Relaxed structures from a DFT study of an N vacancy near the interface of Al2SiO5 on GaN(0001)

They can include metastable forms and reference structures, such as a clean host or a free molecule. Learned potentials proposed many of the starting structures, and made any amorphous part.

A reaction's end (Al30Ga75H6N74O76Si15, charge +1), relaxed in r2SCAN:
276
Lattice="11.4785 0 0 -0.4415 11.47 0 0.5053 -0.5656 23.5528" pbc="T T T"
N 3.563 0.913 0.027
N 0.972 10.128 0.031
N 0.442 1.657 0.062
N 2.663 3.956 0.073
N 8.038 5.543 0.089
N 10.256 7.837 0.059
N 7.212 8.585 0.051
N 9.353 10.858 0.078
Ga 8.437 0.714 0.505
Ga 5.361 1.478 0.492
Ga 7.541 3.722 0.55
Ga 3.605 7.517 0.517
Ga 10.657 3.006 0.633
Ga 4.473 4.507 0.57
Ga 1.381 5.289 0.606
Ga 9.848 5.99 0.596
Ga 6.66 6.811 0.628
Ga 0.562 8.317 0.64
Ga 5.825 9.818 0.554
Ga 2.792 10.544 0.58
Ga 2.217 2.186 0.678
Ga 8.911 9.068 0.724
Ga -0.361 11.369 0.703
N 8.44 0.677 2.485
N 5.366 1.432 2.481
N 7.567 3.728 2.517
N 4.477 4.489 2.543
N 3.581 7.541 2.518
N 5.818 9.867 2.519
N 2.26 2.181 2.61
N 10.653 2.972 2.584
N 1.39 5.284 2.567
N 9.792 6.026 2.562
N 6.687 6.799 2.587
N 0.526 8.315 2.575
N 8.912 9.089 2.642
N 2.724 10.603 2.552
N 11.093 11.369 2.622
Ga 5.802 3.223 3.144
Ga 4.054 9.315 3.143
Ga 6.687 0.168 3.157
Ga 3.612 0.913 3.177
Ga 0.486 1.69 3.224
Ga 8.878 2.457 3.172
Ga 2.716 3.994 3.169
Ga 11.108 4.756 3.204
Ga 8.013 5.515 3.173
Ga 4.91 6.276 3.164
Ga 1.849 7.049 3.217
Ga 10.238 7.801 3.22
Ga 7.121 8.582 3.203
Ga 0.955 10.099 3.202
Ga 9.315 10.887 3.222
N 6.688 0.16 5.127
N 8.886 2.449 5.137
N 5.804 3.23 5.107
N 2.709 3.989 5.135
N 8.01 5.514 5.136
N 4.91 6.276 5.13
N 4.046 9.316 5.109
N 3.594 0.916 5.167
N 0.491 1.684 5.177
N 11.106 4.744 5.156
N 1.829 7.051 5.173
N 10.221 7.816 5.174
N 7.111 8.589 5.162
N 0.921 10.101 5.15
N 9.322 10.884 5.174
Ga 5.39 1.456 5.718
Ga 2.249 2.223 5.743
Ga 2.701 10.552 5.707
Ga 11.528 -0.096 5.819
Ga 8.441 0.678 5.805
Ga 10.647 2.964 5.788
Ga 7.567 3.73 5.763
Ga 4.476 4.498 5.761
Ga 1.392 5.26 5.783
Ga 9.778 6.021 5.765
Ga 6.673 6.791 5.758
Ga 3.605 7.546 5.785
Ga 0.506 8.324 5.808
Ga 8.88 9.093 5.787
Ga 5.78 9.854 5.793
N 5.358 1.471 7.694
N 10.669 2.954 7.746
N 7.568 3.722 7.721
N 4.469 4.497 7.718
N 1.399 5.249 7.734
N 9.791 6.022 7.712
N 6.667 6.795 7.712
N 3.598 7.541 7.745
N 8.871 9.097 7.747
N 2.682 10.547 7.667
N 11.518 -0.091 7.792
N 8.43 0.677 7.766
N 2.264 2.207 7.756
N 0.513 8.344 7.771
N 5.742 9.867 7.766
Ga 3.593 0.889 7.964
Ga 8.01 5.528 8.304
Ga 10.207 7.815 8.331
Ga 6.647 0.192 8.381
Ga 0.502 1.688 8.426
Ga 8.904 2.465 8.385
Ga 5.794 3.255 8.374
Ga 2.729 4.006 8.41
Ga 11.113 4.743 8.351
Ga 4.918 6.266 8.383
Ga 1.834 7.034 8.367
Ga 7.092 8.582 8.362
Ga 3.993 9.294 8.442
Ga 0.94 10.136 8.427
Ga 9.297 10.867 8.433
H 3.429 11.202 9.588
H 3.749 0.396 9.975
N 8.035 5.56 10.231
N 6.534 0.281 10.309
N 8.945 2.482 10.348
N 5.82 3.305 10.317
N 11.129 4.745 10.303
N 4.934 6.246 10.343
N 1.824 7.048 10.308
N 10.205 7.811 10.277
N 7.049 8.604 10.297
N 0.603 1.701 10.388
N 2.726 4.051 10.376
N 0.916 10.181 10.421
N 9.247 10.88 10.422
N 3.949 9.237 10.46
Ga 9.787 6.025 10.837
Ga 0.457 8.301 10.837
Ga 7.602 3.803 10.866
Ga 6.695 6.8 10.902
Ga 5.727 9.908 10.928
Ga 11.453 -0.028 11.046
Ga 8.334 0.724 10.97
Ga 5.217 1.592 11.022
Ga 2.488 2.195 10.959
Ga 10.726 2.985 10.992
Ga 1.383 5.291 10.954
Ga 8.818 9.04 11.007
Ga 4.495 4.518 11.051
Ga 3.604 7.405 11.081
Ga 2.506 9.98 11.536
H 8.908 8.585 12.46
O 1.16 8.675 12.561
O 6.03 10.32 12.624
O 7.589 3.859 12.717
O 9.794 5.71 12.683
O 6.843 6.439 12.691
O 8.35 1.1 12.832
O 2.255 2.136 12.833
O 11.117 0.401 12.911
O 5.492 1.854 12.885
O 11.116 3.185 12.901
O 4.192 4.217 12.941
O 1.15 5.534 12.854
O 3.542 7.1 12.887
O 3.341 10.661 12.978
Al 7.155 2.29 13.444
Al 11.115 4.864 13.502
Al 8.21 5.456 13.51
Al 0.627 1.813 13.562
Al 3.895 2.261 13.64
Al 9.528 0.218 13.875
Al 2.263 6.505 13.862
O 8.19 10.115 13.985
Si 0.655 8.9 14.106
Si 6.503 10.094 14.108
Al 6.416 7.09 14.309
O 10.574 8.865 14.29
Si 4.391 4.763 14.486
Si 2.916 10.891 14.52
O 8.189 7.071 14.604
O 1.412 10.24 14.573
O 5.978 8.682 14.671
O 3.505 0.993 14.812
Al 8.932 8.661 14.794
O 8.841 4.522 14.87
O 5.636 5.644 14.882
O 1.208 7.54 14.899
O 7.254 2.435 15.112
O 4.257 3.256 15.147
O 3.016 5.446 15.138
O 6.539 -0.252 15.16
O 0.831 1.757 15.23
O 11.23 5.307 15.266
O 9.757 0.799 15.446
O 3.634 10.336 15.922
Si 9.809 4.81 16.062
Al 0.152 6.817 16.357
O 8.714 9.279 16.362
Si 6.814 2.457 16.603
Al 5.725 -0.395 16.681
Al 1.193 1.04 16.701
Al 3.876 2.326 16.697
O 5.474 1.496 16.856
O 10.109 3.461 16.946
Al 9.565 1.305 17.03
Al 2.758 5.01 17.025
O 9.734 6.177 16.973
O 0.871 10.769 16.977
O 1.641 3.601 17.093
O 6.664 3.901 17.248
O 11.245 8.304 17.169
O 2.827 1.095 17.409
O 1.495 6.272 17.364
Al 2.733 10.73 17.485
O 7.88 1.621 17.569
O 4.035 3.846 17.701
O 3.909 6.59 17.696
O 6.726 6.798 17.716
O 6.596 10.115 17.734
Si 8.216 9.699 17.785
Al 11.641 3.327 17.874
Si 0.451 9.502 17.917
O 11.317 1.451 17.962
O 9.43 -0.285 18.202
Al 8.44 6.746 18.217
O 2.073 9.104 18.181
O 4.304 10.847 18.262
Al 2.454 7.371 18.432
Si 5.339 6.89 18.513
Al 5.571 4.064 18.595
O 8.505 8.452 18.777
Al 5.517 10.047 19.227
O 11.242 10.149 19.195
Al 10.777 0.122 19.284
O 8.781 5.336 19.283
O 4.985 8.304 19.252
Al 7.54 1.708 19.413
O 11.282 4.146 19.37
O 9.134 2.574 19.54
O 5.394 5.573 19.537
O 6.178 2.777 19.632
Si 9.676 4.129 19.768
O 7.153 0.03 19.952
O 2.054 6.967 20.016
O 10.652 0.888 20.92
O 5.365 10.009 21.084
O 1.714 -0.373 21.289
O 1.382 2.556 21.29
O 2.307 4.715 21.267
O 9.372 7.273 21.294
O 6.339 7.475 21.34
O 2.914 9.053 21.347
O 7.612 1.92 21.366
O 4.575 2.591 21.411
O 10.012 3.853 21.391
O 0.207 8.65 21.449
O 8.047 9.82 21.363
Si 6.203 2.905 21.521
Al 0.418 4.229 21.493
O 6.668 4.447 21.492
Al 5.645 5.855 21.495
O 0.295 6.04 21.469
Si 2.382 6.344 21.465
O 4.025 6.672 21.48
Al 4.588 8.43 21.525
Si 6.77 10.781 21.49
Al 9.391 2.138 21.552
Al 7.915 8.104 21.711
Al 0.804 0.987 21.765
Al 3.014 3.196 21.776
Si 1.5 9.59 21.804
Si 10.857 7.314 21.856
H 4.021 0.352 22.559
H 8.507 4.984 22.622
H 9.85 10.213 22.611
N 7.164 -0.36 23.261
N 9.434 1.918 23.441
N 6.281 2.678 23.425
N 2.292 6.512 23.352
N 11.665 4.163 23.484
N 5.446 5.702 23.518
N 4.605 8.726 23.49

A reaction's end (Al30Ga75H6N74O76Si15, charge +1), relaxed in r2SCAN:
276
Lattice="11.4785 0 0 -0.4415 11.47 0 0.5053 -0.5656 23.5528" pbc="T T T"
N 3.575 0.918 0.031
N 7.227 8.596 0.044
N 0.981 10.13 0.039
N 0.458 1.661 0.067
N 2.685 3.959 0.088
N 8.062 5.545 0.08
N 10.27 7.841 0.06
N 9.367 10.867 0.077
Ga 8.446 0.72 0.497
Ga 5.373 1.486 0.494
Ga 3.624 7.525 0.528
Ga 10.675 3.002 0.649
Ga 7.56 3.726 0.552
Ga 4.496 4.509 0.58
Ga 1.406 5.291 0.628
Ga 9.864 5.998 0.606
Ga 6.683 6.818 0.623
Ga 0.573 8.322 0.648
Ga 5.839 9.826 0.556
Ga 2.804 10.548 0.584
Ga 2.233 2.188 0.688
Ga 8.925 9.075 0.72
Ga -0.346 11.375 0.712
N 8.455 0.681 2.485
N 5.382 1.436 2.481
N 7.584 3.73 2.523
N 3.603 7.546 2.527
N 5.837 9.873 2.525
N 2.279 2.183 2.617
N 10.675 2.971 2.598
N 4.497 4.487 2.556
N 1.413 5.283 2.584
N 9.811 6.028 2.568
N 6.71 6.801 2.583
N 0.545 8.319 2.583
N 8.932 9.093 2.639
N 2.742 10.606 2.553
N -0.365 11.373 2.631
Ga 6.701 0.177 3.165
Ga 3.631 0.914 3.185
Ga 0.513 1.692 3.243
Ga 8.896 2.459 3.176
Ga 5.819 3.218 3.16
Ga 2.738 3.988 3.19
Ga 11.128 4.758 3.211
Ga 8.031 5.516 3.178
Ga 4.933 6.277 3.164
Ga 1.87 7.051 3.221
Ga 10.256 7.805 3.222
Ga 7.142 8.585 3.199
Ga 4.071 9.323 3.153
Ga 0.979 10.103 3.212
Ga 9.332 10.891 3.221
N 6.702 0.174 5.138
N 8.909 2.452 5.142
N 5.818 3.215 5.13
N 8.03 5.513 5.142
N 4.935 6.273 5.13
N 4.068 9.325 5.119
N 3.614 0.912 5.157
N 0.524 1.686 5.199
N 2.731 3.976 5.16
N 11.127 4.746 5.162
N 1.853 7.049 5.172
N 10.244 7.816 5.173
N 7.139 8.587 5.158
N 0.951 10.104 5.16
N 9.343 10.887 5.175
Ga 2.73 10.572 5.744
Ga 11.553 -0.097 5.818
Ga 8.461 0.681 5.8
Ga 5.376 1.443 5.767
Ga 2.295 2.198 5.793
Ga 10.672 2.967 5.788
Ga 7.583 3.727 5.765
Ga 4.499 4.498 5.768
Ga 1.415 5.259 5.784
Ga 9.799 6.024 5.767
Ga 6.694 6.792 5.759
Ga 3.63 7.548 5.777
Ga 0.532 8.324 5.803
Ga 8.906 9.093 5.786
Ga 5.812 9.858 5.781
N 5.343 1.449 7.747
N 7.581 3.722 7.729
N 4.493 4.5 7.731
N 1.42 5.257 7.738
N 9.811 6.024 7.715
N 6.69 6.798 7.718
N 3.629 7.537 7.729
N 8.908 9.096 7.746
N 5.801 9.871 7.75
N 2.706 10.528 7.691
N 11.545 -0.094 7.798
N 8.461 0.682 7.765
N 2.302 2.184 7.802
N 10.688 2.962 7.751
N 0.537 8.334 7.761
Ga 3.595 0.826 8.258
Ga 8.032 5.531 8.302
Ga 10.243 7.813 8.341
Ga 6.68 0.195 8.365
Ga 0.519 1.69 8.406
Ga 8.921 2.469 8.375
Ga 5.805 3.242 8.371
Ga 2.745 4.004 8.385
Ga 11.135 4.752 8.351
Ga 4.937 6.273 8.391
Ga 1.868 7.047 8.365
Ga 7.135 8.582 8.357
Ga 4.049 9.297 8.392
Ga 0.952 10.111 8.423
Ga 9.326 10.866 8.425
H 3.477 0.277 9.873
N 8.064 5.574 10.232
N 6.628 0.265 10.31
N 8.945 2.493 10.344
N 5.835 3.317 10.326
N 11.152 4.759 10.309
N 1.872 7.081 10.302
N 10.271 7.821 10.278
N 7.121 8.6 10.302
N 0.554 1.707 10.388
N 2.737 4.093 10.362
N 4.941 6.273 10.356
N 4.059 9.259 10.363
N 9.289 10.88 10.415
N 0.921 10.16 10.455
Ga 9.817 6.054 10.846
Ga 7.623 3.831 10.864
Ga 6.713 6.805 10.898
Ga 0.526 8.31 10.925
Ga 5.811 9.89 10.916
Ga 8.416 0.726 10.982
Ga 2.215 2.413 11.029
Ga 10.685 3.018 10.996
Ga 1.393 5.357 10.962
Ga 8.89 9.03 11.007
Ga 11.47 -0.047 11.07
Ga 5.492 1.593 11.086
H 3.82 1.73 11.069
Ga 4.51 4.545 11.064
Ga 3.622 7.489 11.101
Ga 2.727 10.41 11.076
H 9.019 8.647 12.478
O 5.956 10.325 12.632
O 7.61 3.868 12.711
O 9.806 5.725 12.694
O 6.845 6.443 12.685
O 0.947 8.224 12.716
O 8.362 1.099 12.847
O 2.19 2.179 12.845
O 3.272 10.712 12.777
O 11.088 0.389 12.918
O 5.536 1.874 12.925
O 11.073 3.178 12.898
O 4.167 4.184 12.929
O 1.175 5.471 12.865
O 3.549 7.107 12.89
Al 7.199 2.317 13.482
Al 11.122 4.859 13.508
Al 8.214 5.478 13.509
Al 0.57 1.805 13.575
Al 3.886 2.29 13.637
Al 2.163 6.643 13.816
Al 9.507 0.175 13.902
O 8.137 10.092 13.987
Si 6.455 10.088 14.11
Si 0.561 8.846 14.157
Al 6.372 7.072 14.305
Si 2.879 10.873 14.345
O 1.379 10.217 14.38
Si 4.3 4.79 14.47
O 10.506 8.958 14.451
O 8.15 7.061 14.62
O 3.45 0.959 14.679
O 5.946 8.67 14.667
O 8.818 4.507 14.85
O 5.585 5.623 14.854
Al 8.86 8.658 14.852
O 7.221 2.442 15.146
O 2.963 5.53 15.108
O 1.15 7.56 15.055
O 6.511 -0.244 15.155
O 0.757 1.746 15.238
O 4.125 3.287 15.162
O 11.222 5.262 15.281
O 9.722 0.753 15.476
O 3.577 10.312 15.782
Si 9.786 4.767 16.044
Al 0.111 6.77 16.437
O 8.641 9.271 16.412
Al 5.652 -0.354 16.647
Al 1.08 0.852 16.616
Si 6.707 2.46 16.616
O 5.335 1.539 16.834
Al 3.658 2.405 16.764
O 0.784 10.593 16.835
O 10.112 3.38 16.871
Al 9.499 1.359 17.029
O 1.772 3.53 16.99
Al 2.788 5.053 16.997
O 9.705 6.125 16.963
O 2.713 0.989 17.316
O 6.625 3.914 17.254
O 1.475 6.206 17.418
O 11.161 8.18 17.369
Al 2.68 10.643 17.351
O 7.788 1.606 17.561
Al 0.238 3.259 17.729
O 3.9 6.605 17.688
O 6.718 6.794 17.727
O 4.017 3.887 17.768
Si 8.161 9.713 17.834
O 6.549 10.142 17.755
O 11.316 1.403 17.907
Si 0.41 9.444 17.942
O 9.382 -0.273 18.243
Al 8.435 6.739 18.235
O 2.044 9.068 18.157
O 4.229 10.803 18.18
Al 2.432 7.345 18.448
Si 5.329 6.903 18.519
Al 5.566 4.086 18.62
O 8.459 8.451 18.816
O 11.314 4.115 19.189
Al 5.447 10.065 19.209
O 11.278 10.214 19.187
Al 10.762 0.152 19.27
O 8.818 5.312 19.275
O 4.96 8.31 19.261
Al 7.542 1.722 19.41
O 9.164 2.546 19.466
O 6.192 2.805 19.649
O 5.388 5.596 19.555
Si 9.751 4.095 19.678
O 7.093 0.07 19.966
O 2.063 6.966 20.043
O 10.676 0.896 20.918
O 5.341 10.019 21.076
O 1.737 -0.372 21.305
O 1.407 2.563 21.308
O 10.107 3.821 21.308
O 2.322 4.721 21.3
O 9.379 7.287 21.295
O 6.343 7.493 21.344
O 8.034 9.843 21.344
O 7.657 1.965 21.354
O 4.6 2.6 21.421
O 0.215 8.65 21.447
O 2.916 9.041 21.36
Al 9.43 2.142 21.546
Si 6.23 2.925 21.52
O 6.685 4.469 21.503
Al 5.659 5.87 21.505
O 0.289 6.027 21.471
Si 2.404 6.35 21.488
O 4.04 6.677 21.502
Al 4.596 8.434 21.529
Si 6.748 10.791 21.479
Al 0.455 4.229 21.562
Al 7.922 8.126 21.696
Al 0.825 0.989 21.765
Al 3.041 3.2 21.791
Si 1.507 9.589 21.813
Si 10.864 7.312 21.854
H 4.031 0.356 22.563
H 8.529 4.989 22.613
H 9.873 10.224 22.61
N 7.168 -0.35 23.254
N 9.456 1.928 23.44
N 6.304 2.684 23.425
N 2.304 6.515 23.369
N 11.683 4.165 23.512
N 5.464 5.708 23.53
N 4.619 8.732 23.495

A reaction's end (Al30Ga75H6N74O76Si15, charge +1), relaxed in HSE06:
276
Lattice="11.4785 0 0 -0.4415 11.47 0 0.5053 -0.5656 23.5528" pbc="T T T"
N 3.59 0.931 0.039
N 0.471 1.667 0.064
N 2.698 3.968 0.095
N 8.074 5.56 0.085
N 10.283 7.854 0.077
N 7.236 8.611 0.065
N 0.997 10.145 0.05
N 9.382 10.877 0.09
Ga 8.462 0.73 0.504
Ga 5.386 1.502 0.498
Ga 7.574 3.74 0.545
Ga 3.636 7.542 0.546
Ga 10.688 3.007 0.645
Ga 4.51 4.522 0.582
Ga 1.419 5.304 0.629
Ga 9.874 6.013 0.616
Ga 6.694 6.831 0.633
Ga 5.847 9.84 0.574
Ga 2.817 10.565 0.601
Ga 2.244 2.197 0.692
Ga 0.586 8.341 0.663
Ga 8.937 9.088 0.733
Ga -0.331 11.385 0.724
N 8.47 0.695 2.488
N 5.398 1.455 2.483
N 7.6 3.749 2.515
N 3.615 7.576 2.544
N 5.843 9.891 2.541
N 2.292 2.201 2.618
N 10.69 2.986 2.592
N 4.512 4.51 2.554
N 1.427 5.309 2.582
N 9.826 6.051 2.575
N 6.721 6.821 2.589
N 0.563 8.347 2.599
N 8.945 9.11 2.65
N 2.758 10.629 2.564
N -0.344 11.385 2.643
Ga 6.714 0.196 3.173
Ga 3.645 0.935 3.194
Ga 0.527 1.709 3.245
Ga 8.911 2.476 3.166
Ga 5.834 3.239 3.154
Ga 2.75 4.009 3.181
Ga 11.143 4.775 3.204
Ga 8.045 5.536 3.174
Ga 4.944 6.302 3.169
Ga 1.883 7.074 3.233
Ga 10.275 7.828 3.232
Ga 7.153 8.605 3.206
Ga 4.076 9.354 3.186
Ga 1.009 10.127 3.246
Ga 9.351 10.908 3.226
N 6.715 0.192 5.143
N 8.923 2.472 5.125
N 5.834 3.245 5.117
N 2.741 4.006 5.141
N 8.046 5.54 5.134
N 4.943 6.313 5.133
N 3.632 0.948 5.159
N 0.537 1.703 5.195
N 11.142 4.769 5.151
N 1.867 7.08 5.184
N 10.269 7.846 5.184
N 7.149 8.611 5.162
N 4.062 9.373 5.161
N 1.001 10.139 5.204
N 9.366 10.903 5.176
Ga 7.602 3.751 5.743
Ga 4.508 4.527 5.742
Ga 11.575 -0.081 5.827
Ga 8.48 0.701 5.785
Ga 5.39 1.473 5.768
Ga 2.31 2.229 5.786
Ga 10.685 2.988 5.77
Ga 1.428 5.285 5.774
Ga 9.818 6.046 5.756
Ga 6.708 6.815 5.755
Ga 3.639 7.587 5.797
Ga 0.557 8.36 5.827
Ga 8.917 9.113 5.786
Ga 5.82 9.876 5.795
Ga 2.763 10.652 5.844
N 8.488 0.694 7.741
N 5.383 1.491 7.727
N 10.692 2.983 7.724
N 7.611 3.748 7.699
N 4.499 4.532 7.695
N 1.427 5.293 7.724
N 9.832 6.045 7.7
N 6.705 6.814 7.712
N 8.912 9.107 7.745
N 11.57 -0.094 7.802
N 2.293 2.243 7.757
N 3.637 7.588 7.755
N 0.566 8.384 7.793
N 5.8 9.874 7.763
N 2.764 10.683 7.85
Ga 6.704 0.201 8.321
Ga 5.833 3.289 8.313
Ga 11.149 4.765 8.332
Ga 8.053 5.547 8.281
Ga 10.255 7.832 8.322
Ga 0.519 1.707 8.362
Ga 8.934 2.481 8.353
Ga 2.751 4.042 8.361
Ga 4.948 6.292 8.367
Ga 1.878 7.065 8.37
Ga 7.139 8.594 8.362
Ga 9.345 10.876 8.409
Ga 3.639 1.02 8.455
Ga 4.046 9.347 8.464
Ga 1.01 10.163 8.481
N 8.072 5.55 10.208
N 6.66 0.225 10.252
N 0.546 1.675 10.328
N 8.961 2.483 10.32
N 5.842 3.319 10.26
N 2.748 4.033 10.336
N 11.164 4.743 10.287
N 4.966 6.218 10.324
N 1.868 7.041 10.31
N 10.242 7.791 10.26
N 7.11 8.583 10.315
N 4.042 9.222 10.444
N 9.3 10.861 10.393
N 0.977 10.145 10.518
Ga 5.415 1.556 10.819
Ga 2.375 2.189 10.752
Ga 7.627 3.803 10.834
Ga 9.817 6.013 10.829
Ga 8.424 0.717 10.944
Ga 6.725 6.772 10.876
Ga 0.48 8.257 10.88
Ga 5.811 9.884 10.937
Ga 11.482 -0.062 11.04
Ga 10.729 2.989 10.953
Ga 4.504 4.493 11.041
Ga 1.414 5.284 10.955
Ga 8.885 9.024 10.99
Ga 3.651 7.376 11.076
Ga 2.624 9.926 11.503
H 3.909 0.267 11.593
H 4.268 -0.061 12.196
H 9.043 8.659 12.469
O 2.293 1.996 12.622
O 5.932 10.434 12.634
O 5.484 1.835 12.699
O 7.588 3.822 12.68
O 9.79 5.658 12.673
O 6.841 6.375 12.656
O 0.951 8.361 12.657
O 8.359 1.082 12.812
O 3.554 6.913 12.842
O 11.099 0.362 12.884
O 11.154 3.142 12.854
O 4.155 4.095 12.906
O 1.15 5.468 12.851
O 3.316 9.77 13.181
Al 7.125 2.259 13.381
Al 0.671 1.75 13.455
Al 11.117 4.811 13.486
Al 8.201 5.414 13.495
Al 3.889 2.152 13.55
Al 2.207 6.526 13.834
Al 9.51 0.183 13.87
O 8.126 10.09 13.973
Si 6.434 10.073 14.094
Si 0.532 8.789 14.155
Al 6.339 6.992 14.259
O 3.583 0.66 14.381
Si 4.293 4.665 14.444
O 5.949 8.613 14.543
O 10.476 8.751 14.46
O 1.264 10.182 14.54
Si 2.866 10.579 14.493
O 8.107 6.996 14.608
O 8.823 4.448 14.837
O 5.565 5.526 14.813
Al 8.802 8.606 14.826
O 1.18 7.492 14.989
O 0.924 1.708 15.119
O 7.084 2.376 15.054
O 4.067 3.136 15.104
O 2.98 5.429 15.117
O 6.468 -0.342 15.21
O 11.217 5.246 15.257
O 9.781 0.767 15.44
Si 9.792 4.751 16.023
O 3.538 10.229 15.97
Al 0.11 6.764 16.398
O 8.576 9.258 16.373
Al 1.098 0.856 16.552
Si 6.696 2.425 16.566
Al 5.619 -0.379 16.708
Al 3.669 2.434 16.796
O 5.327 1.52 16.85
O 10.137 3.374 16.851
O 9.703 6.113 16.936
Al 9.514 1.333 17.003
O 1.791 3.52 17.022
Al 2.791 5.06 17
O 0.796 10.634 16.963
O 6.636 3.88 17.202
O 2.736 1.005 17.254
O 11.187 8.189 17.318
O 1.474 6.214 17.398
O 7.801 1.603 17.514
Al 2.657 10.666 17.489
Al 0.242 3.25 17.73
O 4.055 3.922 17.729
O 3.89 6.62 17.709
O 6.707 6.773 17.736
Si 8.145 9.701 17.809
O 6.532 10.138 17.787
O 11.326 1.395 17.864
Si 0.391 9.431 17.986
O 9.384 -0.281 18.198
Al 8.434 6.726 18.215
O 2.015 9.066 18.246
O 4.221 10.85 18.286
Si 5.323 6.907 18.535
Al 2.414 7.338 18.466
Al 5.612 4.106 18.589
O 8.467 8.44 18.777
O 11.319 4.112 19.175
O 11.2 10.16 19.223
Al 10.751 0.142 19.252
O 8.834 5.307 19.258
O 4.976 8.314 19.276
Al 5.455 10.068 19.253
Al 7.548 1.731 19.394
O 9.171 2.544 19.446
O 6.21 2.825 19.632
O 5.39 5.594 19.555
Si 9.763 4.09 19.666
O 7.114 0.08 19.987
O 2.066 6.949 20.06
O 10.688 0.905 20.896
O 5.359 10.024 21.101
O 1.739 -0.375 21.301
O 7.667 1.991 21.344
O 1.422 2.57 21.317
O 10.122 3.816 21.293
O 2.324 4.729 21.328
O 9.39 7.307 21.317
O 4.614 2.628 21.413
O 6.351 7.5 21.365
O 2.929 9.044 21.378
O 8.043 9.844 21.357
Al 9.44 2.145 21.539
Si 6.243 2.944 21.518
O 6.691 4.486 21.506
Al 5.664 5.881 21.522
O 0.289 6.03 21.49
Si 2.414 6.358 21.51
O 4.048 6.684 21.513
O 0.239 8.646 21.471
Si 6.766 10.797 21.496
Al 0.463 4.237 21.586
Al 4.608 8.441 21.558
Al 7.929 8.133 21.723
Al 0.834 0.993 21.76
Al 3.054 3.211 21.802
Si 1.521 9.594 21.828
Si 10.875 7.32 21.874
H 4.044 0.365 22.573
H 8.54 5.01 22.619
H 9.891 10.23 22.626
N 7.184 -0.338 23.264
N 9.468 1.935 23.434
N 6.317 2.697 23.421
N 2.315 6.531 23.381
N 11.691 4.175 23.524
N 5.473 5.724 23.542
N 4.629 8.746 23.513
